Relaxed crystal structures

CaAgTl (P-6m2), relaxed in r2SCAN:
{"group": "P-6m2", "cell": {"a": 4.916, "c": 3.593}, "sites": [["Ca", "1a", 0, 0, 0], ["Ag", "1d", "1/3", "2/3", 0.5], ["Tl", "1f", "2/3", "1/3", 0.5]]}

CaAuGa (Pnma), relaxed in r2SCAN:
{"group": "Pnma", "cell": {"a": 7.298, "b": 4.548, "c": 7.666}, "sites": [["Ca", "4c", 0.0062, 0.25, 0.1994], ["Au", "4c", 0.2956, 0.25, 0.907], ["Ga", "4c", 0.1802, 0.25, 0.5802]]}
